Relaxed point defects in NaIrS2 (R-3m)

Each is one defect in a periodic cell, named by the atoms that it adds and removes. Nearby atoms may have rearranged, and its site needn't be the most stable one. Unless it was free, the lattice is the bulk crystal's, which may come from another functional.

One S vacancy (Ir12Na12S23, charge -2), loosely relaxed in r2SCAN+rVV10:
47
Lattice="-7.2702 2.0987 -6.1124 -1.8175 -7.3455 -6.1124 -9.0877 1.0494 6.1124" pbc="T T T"
S -10.855 -4.222 -10.214
Ir -9.139 -3.234 -8.996
S -5.44 -5.294 -8.003
S -7.3 -2.065 -7.998
S -10.931 -2.042 -8.005
Na -7.407 -4.275 -6.392
Na -10.807 -4.21 -6.324
Na -3.627 -4.203 -6.058
Na -9.071 -1.045 -6.104
Na -5.453 -1.031 -6.05
Na -7.281 2.095 -6.073
Na -14.596 -4.202 -6.013
S -5.469 -3.154 -4.266
S -7.269 -6.293 -4.246
S -12.719 -3.135 -4.232
S -9.085 -3.144 -4.245
S -10.865 0.028 -4.156
S -16.466 -3.211 -4.062
S -7.267 0.066 -4.1
Ir -12.722 -5.248 -3.091
Ir -9.08 -5.241 -3.057
Ir -5.459 -5.236 -3.061
Ir -10.901 -2.089 -3.05
Ir -7.264 -2.101 -3.06
Ir -3.633 -2.095 -3.111
Ir -14.559 -2.11 -3.047
Ir -12.717 1.054 -3.048
Ir -9.063 1.07 -2.986
Ir -5.573 1.063 -2.855
S -10.916 -4.206 -1.894
S -7.272 -4.195 -1.878
S -12.743 -1.059 -1.888
S -5.415 -1.091 -1.896
S -1.821 -1.049 -1.931
S -14.557 2.098 -1.891
S -9.066 -1.106 -1.849
S -10.946 2.149 -1.849
Na -7.235 0.107 -0.221
Na -10.813 0.04 -0.128
Na -5.449 -3.142 0.003
Na -3.624 0.015 0.007
Na -9.113 -3.201 0.097
S -10.885 -1.945 1.733
S -12.55 0.974 1.707
S -9.038 1.076 1.824
S -7.259 -2.1 1.881
Ir -9.089 -1.051 3.026

One Ir vacancy (Ir11Na12S24, charge -3), relaxed in r2SCAN+rVV10:
47
Lattice="-7.2702 2.0987 -6.1124 -1.8175 -7.3455 -6.1124 -9.0877 1.0494 6.1124" pbc="T T T"
Ir -9.082 -3.156 -9.171
S -9.089 -5.252 -7.985
S -5.472 -5.236 -7.99
S -10.9 -2.117 -7.998
S -7.266 -2.13 -7.987
Na -14.6 -4.165 -6.248
Na -9.066 -0.994 -6.159
Na -3.691 -4.192 -6.074
Na -5.471 -1.116 -6.071
Na -12.666 -1.021 -6.053
Na -7.353 -4.251 -5.969
Na -10.847 -4.239 -5.982
S -7.112 -6.391 -4.358
S -9.085 -2.968 -4.362
S -3.612 -6.315 -4.239
S -16.355 -3.152 -4.248
S -12.722 -3.163 -4.224
S -5.444 -3.15 -4.221
S -10.89 0.006 -4.234
S -7.27 0.022 -4.244
Ir -12.734 -5.251 -3.052
Ir -5.44 -5.254 -3.066
Ir -14.545 -2.105 -3.067
Ir -10.904 -2.098 -3.061
Ir -7.263 -2.09 -3.069
Ir -3.632 -2.104 -3.059
Ir -12.719 1.041 -3.059
Ir -9.082 1.045 -3.052
Ir -5.454 1.05 -3.059
S -12.735 -1.065 -1.887
S -9.077 -1.059 -1.894
S -1.822 -1.057 -1.896
S -5.46 -1.044 -1.886
S -10.902 2.103 -1.894
S -11.06 -4.111 -1.763
S -7.1 -4.103 -1.767
S -14.541 1.908 -1.757
Na -10.818 -6.251 -0.151
Na -9.081 -3.221 -0.137
Na -10.961 -0.035 -0.065
Na -3.571 -0.011 -0.045
Na -7.272 0.064 0.127
S -9.256 0.946 1.761
S -10.895 -2.113 1.879
S -7.278 -2.098 1.888
S -12.726 1.057 1.88
Ir -9.093 -1.068 3.062

One interstitial S atom (Ir12Na12S25, charge -2), loosely relaxed in r2SCAN+rVV10:
49
Lattice="-7.2702 2.0987 -6.1124 -1.8175 -7.3455 -6.1124 -9.0877 1.0494 6.1124" pbc="T T T"
Ir -9.055 -3.125 -9.165
S -9.236 -5.219 -7.975
S -10.914 -2.054 -8.003
S -7.232 -2.069 -7.979
S -5.484 -5.242 -7.941
Na -7.477 -4.308 -6.318
Na -9.11 -1.026 -6.154
Na -14.517 -4.237 -6.06
Na -10.97 -4.133 -6.126
Na -18.087 -4.19 -6.038
Na -5.392 -1.102 -6.046
S -3.639 -2.77 -4.585
S -5.952 -3.349 -4.46
S -7.25 -6.33 -4.278
S -9.134 -3.151 -4.29
S -10.911 -0.016 -4.255
S -3.619 -6.254 -4.25
S -16.332 -3.155 -4.184
S -12.738 -3.151 -4.212
S -7.273 0.01 -4.211
Ir -9.069 -5.261 -3.121
Ir -5.479 -5.241 -3.1
Ir -10.912 -2.096 -3.077
Ir -7.369 -2.102 -3.076
Ir -12.693 1.046 -3.077
Ir -9.118 1.061 -3.099
Ir -12.697 -5.225 -2.995
Ir -14.526 -2.097 -3.032
Ir -5.508 1.084 -2.969
Ir -3.635 -1.849 -2.569
S -7.272 -4.252 -1.933
S -10.8 -4.202 -1.916
S -12.714 -1.037 -1.895
S -9.15 -1.007 -1.877
S -14.485 2.122 -1.878
S -10.894 2.106 -1.88
S -5.692 -1.032 -1.762
S -1.596 -1.016 -1.795
Na -12.649 -3.448 -0.277
Na -8.855 -3.216 -0.183
Na -5.372 -3.133 -0.059
Na -3.644 -0.047 -0.028
Na -10.999 -0.045 0.085
Na -7.378 0.015 0.063
S -10.395 -2.318 1.666
S -7.178 -2.138 1.854
S -9.114 1.069 1.87
S -12.758 1.127 2.122
Ir -8.992 -1.056 3.03

One interstitial Na atom (Ir12Na13S24, charge +1), loosely relaxed in r2SCAN+rVV10:
49
Lattice="-7.2702 2.0987 -6.1124 -1.8175 -7.3455 -6.1124 -9.0877 1.0494 6.1124" pbc="T T T"
Ir -9.101 -3.17 -9.142
S -9.103 -5.258 -7.973
S -5.479 -5.23 -8.028
S -7.269 -2.132 -8.026
S -10.912 -2.13 -7.949
Na -3.647 -4.688 -6.2
Na -5.88 -0.819 -6.198
Na -18.154 -4.187 -6.101
Na -14.547 -4.192 -6.1
Na -10.87 -4.153 -6.085
Na -7.263 -4.195 -6.113
Na -12.735 -1.053 -6.096
Na -9.143 -1.064 -6.113
S -12.722 -3.176 -4.263
S -10.884 0.013 -4.253
S -7.251 -6.261 -4.232
S -3.637 -6.334 -4.171
S -16.391 -3.167 -4.233
S -9.047 -3.149 -4.234
S -5.429 -3.136 -4.16
S -7.303 0.015 -4.172
Ir -14.554 -2.107 -3.119
Ir -10.899 -2.105 -3.116
Ir -12.727 1.056 -3.115
Ir -5.447 -5.252 -3.035
Ir -12.71 -5.238 -3.033
Ir -9.057 -5.228 -3.048
Ir -7.269 -2.094 -3.036
Ir -9.109 1.036 -3.016
Ir -5.477 1.048 -3.033
Ir -3.628 -2.096 -2.928
S -12.734 -1.058 -2.035
S -10.881 -4.176 -1.915
S -7.259 -4.192 -1.873
S -9.105 -1.094 -1.903
S -14.509 2.109 -1.912
S -10.952 2.103 -1.902
S -5.481 -1.04 -1.84
S -1.786 -1.031 -1.825
Na -10.459 0.254 -0.081
Na -9.088 -3.156 0.01
Na -7.209 0.004 0.027
Na -3.678 -0.04 0
Na -12.696 -1.038 0.447
S -7.296 -2.084 1.851
S -9.051 1.068 1.946
S -10.901 -2.097 1.963
S -12.718 1.048 1.96
Ir -9.073 -1.044 3.083

One interstitial Ir atom (Ir13Na12S24, charge +1), loosely relaxed in r2SCAN+rVV10:
49
Lattice="-7.2702 2.0987 -6.1124 -1.8175 -7.3455 -6.1124 -9.0877 1.0494 6.1124" pbc="T T T"
Ir -9.097 -3.16 -9.226
S -5.5 -5.313 -8.032
S -9.063 -5.232 -8.019
S -10.915 -2.16 -8
S -7.35 -2.108 -8.03
Na -3.651 -4.735 -6.275
Na -5.919 -0.796 -6.272
Na -18.125 -4.168 -6.085
Na -14.53 -4.192 -6.1
Na -10.888 -4.153 -6.067
Na -7.243 -4.185 -6.114
Na -12.749 -1.062 -6.089
Na -9.18 -1.05 -6.088
S -7.254 -6.312 -4.254
S -16.326 -3.129 -4.254
S -9.092 -3.128 -4.256
S -3.635 -6.362 -4.222
S -12.722 -3.11 -4.151
S -5.366 -3.099 -4.244
S -7.327 0.033 -4.222
S -10.928 -0.012 -4.119
Ir -12.712 -5.256 -3.063
Ir -9.065 -5.235 -3.081
Ir -5.439 -5.245 -3.125
Ir -7.259 -2.087 -3.125
Ir -5.468 1.047 -3.114
Ir -14.543 -2.1 -2.981
Ir -10.902 -2.104 -2.976
Ir -9.094 1.045 -2.993
Ir -12.725 1.053 -2.972
Ir -3.634 -2.099 -2.936
S -7.237 -4.179 -1.953
S -10.853 -4.231 -1.901
S -9.026 -1.101 -1.878
S -5.508 -1.028 -1.888
S -1.781 -1.03 -1.851
S -14.543 2.159 -1.899
S -10.918 2.176 -1.875
S -12.738 -1.062 -1.747
Na -10.46 0.255 -0.154
Na -9.078 -3.144 0.012
Na -3.68 -0.08 0.024
Na -7.22 -0.007 0.044
Ir -12.735 -1.064 0.539
S -10.956 -2.051 1.894
S -12.706 0.981 1.893
S -9.056 1.066 1.904
S -7.235 -2.117 1.961
Ir -9.088 -1.037 3.048

Na in place of one Ir atom (Ir11Na13S24, charge -2), relaxed in r2SCAN+rVV10:
48
Lattice="-7.2702 2.0987 -6.1124 -1.8175 -7.3455 -6.1124 -9.0877 1.0494 6.1124" pbc="T T T"
Ir -9.085 -3.151 -9.167
S -9.084 -5.249 -7.988
S -5.464 -5.237 -7.997
S -10.903 -2.109 -7.998
S -7.267 -2.117 -7.995
Na -14.557 -4.184 -6.168
Na -9.062 -0.964 -6.18
Na -10.882 -4.213 -6.057
Na -7.322 -4.233 -6.041
Na -3.717 -4.178 -6.041
Na -5.475 -1.137 -6.041
Na -12.642 -1.002 -6.031
S -7.08 -6.41 -4.397
S -9.086 -2.928 -4.397
S -3.62 -6.307 -4.228
S -12.722 -3.155 -4.223
S -5.449 -3.152 -4.21
S -16.358 -3.15 -4.239
S -10.885 0.012 -4.223
S -7.271 0.016 -4.227
Na -9.09 -5.252 -3.059
Ir -5.433 -5.254 -3.059
Ir -12.74 -5.247 -3.054
Ir -14.546 -2.103 -3.065
Ir -10.914 -2.082 -3.059
Ir -7.258 -2.085 -3.059
Ir -3.631 -2.102 -3.058
Ir -12.712 1.031 -3.055
Ir -5.45 1.05 -3.058
Ir -9.083 1.052 -3.047
S -12.741 -1.064 -1.89
S -9.08 -1.056 -1.893
S -1.818 -1.051 -1.903
S -5.456 -1.045 -1.888
S -10.905 2.101 -1.887
S -11.094 -4.087 -1.717
S -7.073 -4.089 -1.717
S -14.539 1.875 -1.715
Na -10.851 -6.267 -0.072
Na -9.079 -3.178 -0.06
Na -10.985 -0.053 -0.083
Na -3.55 -0.021 -0.071
Na -7.275 0.02 0.058
S -9.283 0.935 1.714
S -10.895 -2.108 1.883
S -7.274 -2.096 1.892
S -12.722 1.054 1.884
Ir -9.096 -1.068 3.058
